Relaxed structures: amorphous Ge23Te48Se29

A learned potential made each cell by melting and quenching, and DFT then relaxed it at 0 K.

A cell of the glass, with its volume free (23 Ge, 29 Se and 48 Te atoms), relaxed in r2SCAN+rVV10:
100
Lattice="14.973 0 0 0 14.973 0 0 0 14.973" pbc="T T T"
Te 5.279 11.573 0.308
Te 8.172 14.517 0.541
Te 11.307 6.994 0.608
Te 11.859 0.692 0.705
Te 3.494 7.831 0.663
Te 14.467 1.72 0.771
Te 14.658 5.955 0.915
Te 1.911 13.694 1.053
Se 1.697 9.622 1.227
Se 2.498 3.207 1.476
Ge 3.092 11.473 1.758
Te 7.487 8.011 2.132
Ge 6.777 10.482 2.103
Te 5.851 14.515 2.159
Se 8.752 11.781 2.328
Te 13.054 12.354 2.313
Te 6.412 2.298 2.382
Te 9.253 4.889 2.421
Ge 1.285 4.9 2.689
Te 11.037 1.992 3.023
Te 0.11 14.038 3.137
Ge 3.937 2.568 3.252
Te 13.964 10.066 3.516
Te 3.005 6.59 3.62
Te 6.71 4.978 3.761
Se 3.486 11.633 4.122
Te 3.474 0.306 4.348
Se 14.69 4.023 4.268
Ge 5.616 10.607 4.301
Ge 9.056 11.176 4.63
Te 9.953 8.738 4.842
Te 10.414 4.937 4.984
Te 12.464 0.818 5.114
Te 4.066 4.347 5.25
Se 5.299 8.447 5.303
Se 13.411 7.111 5.502
Ge 12.421 9.328 5.531
Se 10.872 12.332 5.533
Te 7.883 0.833 5.719
Se 7.054 11.79 5.776
Ge 10.287 14.62 6.012
Te 1.328 8.412 6.096
Te 7.988 5.025 6.39
Te 4.861 1.703 6.622
Ge 0.26 3.646 6.579
Se 0.494 1.28 6.812
Te 0.636 12.794 6.871
Ge 3.677 9.066 6.994
Se 13.01 3.988 7.492
Se 4.219 11.301 7.659
Ge 12.985 6.365 7.755
Se 12.799 10.092 7.776
Se 1.906 4.424 8.062
Se 7.435 8.643 8.06
Ge 14.941 9.075 8.24
Ge 8.119 0.347 8.28
Se 10.799 7.001 8.336
Se 10.338 14.538 8.448
Ge 13.524 1.33 8.552
Ge 2.38 1.98 8.633
Te 5.782 3.773 8.667
Ge 2.163 11.865 8.712
Se 3.963 7.524 8.778
Te 9.801 4.617 8.882
Te 13.754 13.377 8.872
Te 6.335 13.608 9.066
Te 9.253 10.028 9.167
Se 14.541 7.036 9.395
Ge 5.908 8.361 9.843
Te 7.84 2.417 9.932
Se 1.076 10.218 10.019
Se 2.723 13.619 10.247
Ge 7.554 11.629 10.288
Te 0.307 1.933 10.619
Ge 0.484 14.308 10.725
Te 11.355 1.539 11.144
Se 5.665 10.382 11.104
Se 6.517 6.519 11.237
Te 4.062 2.832 11.259
Se 11.756 10.536 11.346
Se 2.798 5.041 11.384
Te 10.807 5.545 11.515
Te 11.891 13.831 11.875
Se 8.605 12.593 12.211
Ge 4.476 6.353 12.454
Te 5.179 14.749 12.55
Te 3.219 8.559 12.886
Ge 9.959 10.7 12.896
Se 8.344 8.951 13.024
Te 14.419 13.525 12.97
Te 10.756 3.381 13.21
Se 12.442 7.495 13.378
Ge 13.108 10.051 13.439
Te 3.043 1.235 13.479
Te 7.353 1.207 13.474
Te 14.81 3.873 14.074
Te 7.891 5.193 14.247
Te 5.159 5.184 14.731
Se 11.238 10.963 14.833
Ge 8.857 7.599 14.887

A cell of the glass, with its volume free (23 Ge, 29 Se and 48 Te atoms), relaxed in r2SCAN+rVV10:
100
Lattice="14.9702 0 0 0 14.9702 0 0 0 14.9702" pbc="T T T"
Se 13.209 4.774 0.253
Te 0.845 1.306 0.442
Se 10.541 10.6 0.357
Ge 3.066 2.749 0.615
Ge 8.399 11.512 0.849
Te 8.439 14.123 1.003
Te 7.959 2.865 1.119
Te 4.213 11.682 1.089
Te 13.151 13.662 1.351
Ge 3.64 6.543 1.749
Ge 11.862 11.541 2.14
Te 5.163 14.668 2.086
Se 11.325 1.836 2.317
Te 13.416 9.45 2.467
Se 7.533 10.351 2.787
Te 0.709 11.056 2.806
Te 4.081 3.655 2.886
Se 1.569 7.132 2.93
Se 9.125 8.656 3.175
Te 2.539 14.668 3.186
Se 0.24 3.134 3.319
Se 11.486 5.803 3.48
Te 5.54 7.213 3.563
Te 12.942 0.089 3.698
Te 8.17 3.893 3.687
Ge 10.817 3.532 3.842
Ge 2.259 2.205 4.074
Se 10.682 12.208 4.105
Ge 1.997 9.103 4.156
Te 7.095 0.738 4.725
Te 4.503 9.501 4.694
Te 6.273 13.007 4.741
Ge 10.126 10.03 4.837
Te 14.866 12.889 5.071
Se 14.23 6.128 5.237
Ge 14.586 3.637 5.649
Ge 11.774 6.027 5.963
Se 11.921 8.901 5.995
Te 11.947 2.987 6.132
Te 3.899 13.162 6.189
Se 2.895 5.718 6.31
Te 7.593 6.607 6.258
Se 0.95 9.272 6.324
Se 2.629 1.881 6.443
Te 9.192 0.543 6.463
Se 8.661 10.35 6.702
Ge 0.911 6.972 6.789
Te 6.517 4.239 7.095
Te 14.169 14.714 7.291
Ge 2.348 3.875 7.729
Ge 10.273 8.959 7.789
Te 12.494 12.596 7.984
Te 9.248 6.73 8.571
Te 5.159 13.058 8.644
Te 1.388 13.615 8.626
Ge 8.019 0.62 8.796
Te 14.911 3.919 8.773
Se 5.642 0.586 8.912
Se 4.602 7.399 8.867
Ge 0.173 6.462 9.074
Se 12.846 7.074 9.128
Ge 5.433 5.206 9.257
Se 2.276 0.801 9.545
Se 11.059 10.269 9.663
Se 3.636 3.746 9.758
Te 8.751 13.351 9.936
Se 12.119 1.041 9.95
Ge 11.367 13.739 10.084
Te 7.077 10.164 10.25
Se 14.927 10.323 10.349
Te 8.854 2.511 10.41
Ge 12.949 9.018 10.511
Ge 5.188 8.461 10.903
Se 1.339 6.663 11.118
Se 3.467 10.116 11.131
Te 6.967 5.057 11.39
Se 11.631 4.74 11.654
Ge 1.447 8.97 11.666
Se 14.52 2.973 11.975
Te 3.176 13.273 12.139
Te 1.895 0.823 12.181
Ge 13.014 1.123 12.172
Te 10.356 6.918 12.17
Te 8.793 10.038 12.37
Te 11.798 12.67 12.41
Te 14.365 13.866 12.355
Te 7.169 1.744 12.535
Te 5.471 6.9 12.925
Te 12.507 8.435 12.99
Te 8.179 14.164 13.075
Se 11.396 1.494 13.876
Ge 11.428 3.883 13.879
Se 6.967 10.672 14.087
Te 2.248 4.799 14.184
Ge 14.964 3.502 14.28
Te 1.138 8.706 14.282
Te 4.683 0.967 14.553
Te 2.12 12.607 14.602
Te 9.195 4.943 14.76
Te 3.788 8.944 14.96

A cell of the glass, with its volume free (23 Ge, 29 Se and 48 Te atoms), relaxed in r2SCAN+rVV10:
100
Lattice="15.0262 0 0 0 15.0262 0 0 0 15.0262" pbc="T T T"
Te 11.346 9.467 0.044
Te 1.883 14.278 0.129
Se 8.77 6.642 0.23
Te 10.284 2.963 0.359
Te 1.485 3.696 0.374
Se 6.6 2.949 0.561
Ge 14.462 13.659 0.838
Te 9.974 14.302 0.922
Ge 6.897 5.328 0.958
Ge 10.636 5.468 1.144
Te 14.138 7.502 1.516
Te 3.157 5.386 1.83
Te 0.368 11.534 1.939
Se 4.392 12.436 2.09
Se 13.85 0.446 2.24
Te 11.17 11.104 2.407
Te 6.861 11.925 2.556
Se 6.347 9.282 2.702
Te 7.728 15.01 2.68
Ge 11.575 0.044 2.827
Te 2.851 1.373 3.331
Se 14.18 3.688 3.333
Te 2.65 8.489 3.431
Se 10.719 2.21 3.481
Te 6.64 5.921 3.478
Ge 13.48 5.963 3.508
Te 10.873 6.078 3.702
Ge 3.706 3.791 3.793
Se 6.058 3.564 4.2
Te 13.173 10.337 4.188
Ge 3.762 12.892 4.351
Ge 4.906 9.308 4.57
Te 1.11 13.215 4.68
Ge 12.562 2.808 4.915
Te 11.135 13.511 4.941
Te 4.758 0.195 5.027
Ge 8.82 14.738 5.06
Ge 1.763 6.894 5.325
Se 14.411 6.823 5.51
Se 2.955 4.883 5.806
Se 8.488 10.248 5.808
Se 4.783 11.326 5.842
Te 13.542 0.612 5.981
Te 1.158 10.356 6.056
Se 5.58 7.648 6.166
Se 12.052 9.01 6.176
Se 8.96 1.781 6.27
Te 0.875 2.058 6.271
Se 7.405 13.56 6.644
Te 11.988 4.437 6.931
Ge 7.419 8.715 7.241
Te 10.522 10.64 7.332
Te 1.391 14.151 7.403
Se 9.011 6.95 7.484
Te 2.213 8.161 7.494
Ge 7.765 0.522 7.893
Se 5.583 1.271 8.434
Se 5.592 5.126 8.536
Ge 0.226 2.969 8.643
Se 0.702 5.285 8.581
Te 0.979 11.467 8.617
Te 12.64 2.737 9.04
Ge 7.814 5.783 9.123
Se 6.724 9.941 9.194
Se 8.683 3.593 9.49
Te 13.331 11.493 9.537
Ge 6.328 3.142 9.69
Se 9.245 0.286 9.763
Se 2.034 2.458 10.135
Te 11.838 5.88 10.171
Se 0.158 8.235 10.292
Ge 14.435 5.989 10.473
Te 3.764 7.153 10.541
Te 1.637 0.028 10.86
Te 13.882 0.098 10.881
Ge 6.084 8.349 10.862
Te 5.641 13.244 10.865
Se 7.854 6.792 11.271
Ge 13.487 9.534 11.316
Te 11.2 8.352 11.398
Ge 8.077 14.051 11.44
Te 9.835 12.099 11.591
Se 5.462 2.585 11.797
Se 14.826 4.748 12.406
Te 1.802 11.005 12.513
Ge 3.023 8.686 12.551
Te 9.435 3.566 12.835
Ge 2.251 5.127 13.025
Te 5.487 9.51 13.145
Te 12.883 1.049 13.25
Ge 6.83 3.797 13.354
Te 6.023 12.541 13.518
Te 2.177 1.533 13.666
Te 14.403 10.308 13.671
Te 7.441 0.049 13.751
Te 5.437 5.939 13.907
Te 9.092 10.695 13.895
Te 12.488 13.477 14.112
Se 1.968 7.362 14.185
Te 12.858 5.802 14.811

A cell of the glass, with its volume free (23 Ge, 29 Se and 48 Te atoms), relaxed in r2SCAN+rVV10:
100
Lattice="15.0003 0 0 0 15.0003 0 0 0 15.0003" pbc="T T T"
Te 7.08 9.844 0.087
Se 6.407 0.568 0.209
Te 2.651 2.485 0.491
Se 7.961 4.124 0.705
Se 3.256 10.245 0.669
Te 12.968 0.457 1.035
Se 14.289 8.383 1.036
Ge 12.256 9.635 0.978
Te 1.461 13.795 1.046
Se 6.117 7.623 1.135
Se 2.53 6.618 1.459
Se 12.667 11.889 1.705
Te 10.387 1.141 1.894
Se 10.406 8.512 1.903
Ge 4.012 8.444 2.03
Te 4.412 3.676 2.265
Ge 5.626 1.35 2.367
Te 11.203 5.398 2.676
Se 4.275 14.453 2.894
Te 1.325 11.88 3.014
Se 14.865 4.549 3.232
Te 9.677 12.445 3.248
Se 7.17 12.706 3.244
Ge 1.524 6.228 3.558
Te 11.472 2.777 3.813
Te 7.729 1.738 3.873
Se 1.118 1.105 3.965
Te 13.757 11.973 4.032
Te 7.306 4.471 4.134
Te 7.049 9.005 4.284
Te 10.156 9.872 4.282
Se 0.613 8.211 4.457
Te 4.198 8.73 4.59
Ge 3.142 0.13 4.914
Ge 0.888 3.239 4.963
Te 3.124 4.782 5.192
Te 11.643 6.213 5.232
Te 6.462 13.045 5.786
Ge 14.027 7.185 5.918
Ge 9.097 14.387 5.856
Se 4.372 1.676 6.151
Ge 7.09 10.501 6.435
Te 2.615 13.011 6.365
Te 6.407 4.578 6.717
Te 11.809 0.576 6.794
Se 12.821 9.009 6.788
Te 14.578 3.237 7.194
Te 9.555 10.631 7.249
Se 14.074 12.503 7.291
Se 10.595 13.2 7.317
Ge 0.175 5.77 7.67
Te 2.796 5.779 7.733
Te 9.466 7.558 7.733
Te 7.849 1.021 8.011
Ge 8.458 5.211 8.172
Ge 3.147 0.905 8.26
Te 5.591 9.501 8.344
Ge 14.055 10.392 8.289
Se 10.505 4.053 8.429
Te 4.459 13.458 8.378
Ge 10.315 1.699 8.547
Te 1.503 9.556 8.578
Ge 14.044 14.061 9.289
Ge 7.465 7.966 9.371
Te 4.9 2.393 9.721
Se 14.411 6.284 9.882
Se 6.9 5.686 9.975
Te 7.488 14.198 10.1
Se 1.084 12.908 10.174
Te 12.435 10.405 10.313
Ge 1.109 7.894 10.529
Se 12.195 12.92 10.614
Se 11.042 1.094 10.742
Te 3.613 7.09 10.757
Te 1.125 2.775 10.9
Te 8.85 11.133 11.118
Ge 3.378 1.842 11.666
Ge 8.967 0.588 11.798
Te 8.221 8.575 11.769
Te 4.577 11.276 11.912
Se 7.933 2.753 12.131
Ge 1.047 14.112 12.143
Te 14.491 1.188 12.446
Se 0.572 9.12 12.496
Te 6.966 12.353 12.849
Se 3.263 14.774 12.82
Te 11.753 7.692 12.892
Te 11.312 3.891 13.169
Te 4.446 7.104 13.397
Te 4.263 3.559 13.51
Se 0.202 5.492 13.517
Se 11.682 10.128 13.697
Se 9.492 14.386 13.747
Ge 14.229 7.618 13.795
Te 12.218 13.877 13.755
Ge 4.775 9.655 13.898
Te 0.028 12.517 14.004
Ge 6.809 2.682 14.211
Te 9.563 5.702 14.378
Te 13.555 3.951 14.739

A cell of the glass, with its volume free (23 Ge, 29 Se and 48 Te atoms), relaxed in r2SCAN+rVV10:
100
Lattice="15.0556 0 0 0 15.0556 0 0 0 15.0556" pbc="T T T"
Ge 5.378 3.242 0.066
Se 14.355 3.893 0.166
Se 3.256 4.409 0.235
Ge 8.788 3.937 0.293
Se 12.287 7.259 0.509
Ge 12.258 4.886 0.605
Ge 3.837 8.605 0.764
Te 7.122 10.694 0.838
Ge 1.624 11.466 0.928
Te 8.403 1.445 1.117
Ge 10.003 7.375 1.264
Te 5.831 13.246 1.442
Se 12.458 0.675 1.708
Ge 1.466 0.178 2.024
Te 5.655 7.275 1.981
Ge 13.734 2.66 2.15
Te 4.053 0.621 2.241
Se 9.007 5.408 2.197
Ge 4.206 5.136 2.305
Se 3.034 10.209 2.314
Se 5.91 3.459 2.454
Te 0.301 12.926 2.623
Se 12.106 4.234 2.901
Te 12.331 10.228 2.91
Te 9.936 8.992 3.316
Se 9.012 1.751 3.542
Ge 11.21 0.812 3.75
Te 0.672 2.035 3.7
Te 14.061 8.299 3.791
Te 5.267 12.095 3.873
Te 2.483 5.359 4.303
Te 10.85 13.46 4.673
Te 4.024 0.338 5.013
Te 2.824 7.961 5.152
Te 7.482 13.107 5.212
Se 12.083 2.251 5.437
Se 6.846 9.085 5.408
Te 8.927 5.452 5.668
Te 4.768 2.911 5.817
Te 0.906 10.95 5.85
Te 13.283 13.468 6.01
Te 14.211 8.838 6.461
Ge 5.005 8.23 6.633
Te 11.252 6.499 6.657
Ge 7.743 10.927 6.652
Se 10.108 10.468 6.81
Te 7.139 1.971 7.031
Ge 12.487 0.598 7.147
Se 5.298 5.945 7.216
Te 14.479 5.205 7.633
Ge 7.572 5.715 7.861
Te 1.959 4.29 8.131
Ge 10.157 8.403 8.05
Te 0.899 12.434 8.162
Te 3.626 13.007 8.427
Se 14.3 1.277 8.525
Te 3.232 0.678 8.671
Te 10.381 0.713 8.729
Te 10.733 3.449 8.716
Te 4.324 9.655 8.723
Te 1.86 8.187 8.809
Se 6.83 11.21 8.764
Se 8.109 7.724 9.043
Ge 13.303 3.368 9.085
Te 7.058 3.512 9.253
Se 11.796 8.88 9.748
Se 12.893 12.276 10.117
Te 10.259 12.561 10.139
Te 7.27 13.934 10.335
Ge 2.056 4.902 10.712
Te 1.337 9.541 11.135
Te 4.063 1.243 11.305
Te 14.957 6.242 11.442
Se 0.859 14.222 11.434
Te 4.221 6.165 11.462
Te 11.261 7.187 11.555
Te 13.604 3.84 11.659
Se 8.058 9.9 11.735
Ge 13.677 13.591 11.868
Te 8.372 0.896 12.024
Te 1.759 2.619 11.974
Ge 10.359 14.339 12.043
Te 5.61 12.804 12.244
Se 12.376 0.464 12.359
Ge 2.958 8.087 12.617
Ge 9.793 8.844 12.941
Ge 7.479 11.422 13.448
Se 4.601 9.44 13.74
Ge 0.985 13.96 13.792
Se 7.006 4.501 13.877
Se 10.735 4.091 13.99
Te 11.326 10.651 14.063
Se 13.999 12.697 14.125
Te 9.696 12.879 14.218
Se 5.229 1.114 14.274
Se 8.498 7.662 14.51
Te 0.171 9.832 14.51
Se 2.918 12.864 14.563
Se 0.891 0.988 14.892
Te 1.625 7.352 14.881

A cell of the glass, with its volume free (23 Ge, 29 Se and 48 Te atoms), relaxed in r2SCAN+rVV10:
100
Lattice="14.9256 0 0 0 14.9256 0 0 0 14.9256" pbc="T T T"
Te 8.55 3.676 0.033
Se 0.686 4.966 0.039
Se 12.531 2.702 0.336
Se 9.823 0.414 0.705
Te 3.62 7.442 0.844
Se 1.31 1.126 0.944
Ge 7.507 14.794 0.987
Ge 14.769 2.999 1.074
Ge 2.825 4.988 1.095
Ge 6.229 3.436 1.208
Ge 5.429 11.702 1.624
Se 7.658 12.55 1.715
Se 3.689 13.348 1.668
Te 11.222 13.614 2.04
Te 1.532 8.828 2.061
Se 8.521 9.526 2.146
Se 6.28 1.334 2.424
Te 12.215 9.028 2.527
Te 13.44 5.937 2.8
Te 9.058 6.724 2.989
Te 9.981 3.9 3.326
Te 5.851 4.941 3.34
Se 14.59 3.519 3.374
Se 13.99 10.686 3.414
Te 5.501 9.873 3.478
Te 12.513 0.574 3.554
Te 3.21 4.082 3.556
Ge 3.005 9.986 4.066
Te 0.914 7.049 4.434
Te 8.694 0.451 4.646
Te 3.687 0.934 4.583
Te 1.725 12.156 4.755
Te 1.062 0.784 5.331
Ge 12.688 5.822 5.371
Te 8.312 7.514 5.536
Ge 14.639 9.515 5.559
Te 4.213 13.318 5.708
Te 7.235 13.326 5.661
Te 12.014 8.355 5.933
Te 10.665 4.257 5.953
Te 2.921 8.333 6.081
Te 11.843 14.745 6.188
Te 5.847 6.62 6.34
Te 10.234 11.338 6.313
Te 7.622 2.373 6.445
Te 14.828 5.305 6.698
Te 13.167 2.149 7.181
Te 5.811 10.69 7.37
Se 14.036 11.757 7.518
Ge 9.377 13.762 7.838
Te 3.917 3.379 7.911
Te 0.707 1.194 8.093
Ge 8.443 10.106 8.184
Te 6.389 4.64 8.363
Ge 11.812 11.574 8.36
Ge 12.543 8.103 8.537
Te 9.003 1.544 8.758
Se 2.417 11.211 8.806
Te 5.066 0.01 8.905
Se 14.882 8.258 9.006
Te 11.735 5.712 9.117
Te 9.039 6.396 9.139
Te 2.311 5.196 9.343
Ge 0.192 10.613 9.307
Ge 5.927 12.446 9.272
Se 11.404 13.619 9.433
Se 4.848 8.213 9.68
Se 8.306 12.264 9.672
Se 11.354 9.721 9.815
Ge 6.986 0.937 10.427
Ge 3.567 10.058 10.535
Te 4.07 6.23 11.133
Se 14.33 11.756 11.23
Se 6.202 2.973 11.412
Se 5.188 11.606 11.389
Te 14.116 3.682 11.538
Se 10.174 3.766 11.457
Te 1.709 2.58 11.822
Te 7.931 6.76 11.885
Te 10.593 1.326 12.07
Te 7.582 14.018 12.224
Se 2.213 9.07 12.254
Ge 8.051 4.206 12.458
Te 2.945 14.006 12.492
Ge 0.358 10.424 12.934
Ge 12.912 1.917 13.035
Se 13.926 14.724 13.019
Se 8.784 10.394 13.187
Ge 1.161 0.66 13.505
Se 13.997 8.506 13.565
Se 6.132 0.159 14.006
Te 10.887 11.499 14.09
Se 6.766 7.342 14.341
Te 4.345 3.663 14.357
Te 4.657 10.432 14.407
Ge 2.963 12.394 14.532
Se 10.609 7.423 14.578
Ge 12.092 9.251 14.81
Ge 8.564 8.72 14.903
Se 0.664 11.76 14.878
